Relaxed structures: Cu2WS4 on HfSSe

In the stack, the two sheets are strained by up to about 3% to share a cell.

The stack (Cu10Hf12S32Se12W5), relaxed in r2SCAN+rVV10:
71
Lattice="7.505 0 0 3.7525 19.1217 0 0 0 22.9002" pbc="T T F"
S 3.753 2.134 7.011
S 7.505 2.135 7.013
S 1.877 5.319 7.008
S 5.63 5.32 7.008
S 3.754 8.508 7.012
S 7.506 8.51 7.013
S 5.629 11.694 7.014
S 9.381 11.694 7.014
S 3.754 14.882 7.016
S 7.506 14.882 7.015
S 5.63 18.066 7.015
S 9.383 18.067 7.015
Hf 0 -0.002 8.386
Hf 3.752 -0.001 8.388
Hf 1.878 3.187 8.383
Hf 5.628 3.187 8.382
Hf 3.752 6.37 8.382
Hf 7.505 6.368 8.377
Hf 1.878 9.558 8.385
Hf 5.628 9.557 8.385
Hf 3.752 12.744 8.39
Hf 7.505 12.743 8.389
Hf 5.629 15.933 8.39
Hf 9.381 15.933 8.389
Se 1.873 1.061 9.973
Se 5.627 1.061 9.973
Se 3.756 4.244 9.981
Se 7.508 4.244 9.983
Se 1.872 7.425 9.965
Se 5.627 7.425 9.965
Se 3.754 10.615 9.988
Se 7.506 10.614 9.988
Se 5.628 13.802 9.985
Se 9.379 13.802 9.985
Se 3.754 16.992 9.992
Se 7.507 16.991 9.991
S 2.126 0.164 13.318
S 6.004 0.163 13.316
S 2.252 3.995 13.309
S 5.866 3.995 13.305
S 2.128 7.825 13.326
S 6.004 7.823 13.321
S 5.868 11.642 13.302
S 9.756 11.643 13.306
S 6.006 15.468 13.308
S 9.625 15.469 13.309
W 0.311 0.168 14.62
Cu 2.183 2.083 14.594
Cu 5.938 2.082 14.593
W 4.061 3.994 14.619
Cu 2.186 5.909 14.597
Cu 5.938 5.912 14.596
W 7.817 7.821 14.625
Cu 2.187 9.736 14.6
Cu 5.938 9.735 14.598
W 4.061 11.643 14.615
Cu 5.938 13.552 14.594
Cu 9.689 13.553 14.595
W 7.815 15.469 14.617
Cu 5.937 17.375 14.599
Cu 9.69 17.372 14.599
S 7.814 1.99 15.913
S 4.064 2.171 15.91
S 4.061 5.815 15.912
S 7.815 5.997 15.914
S 7.814 9.643 15.916
S 4.064 9.824 15.912
S 4.062 13.463 15.911
S 7.815 13.647 15.91
S 7.814 17.29 15.913
S 4.064 17.472 15.917
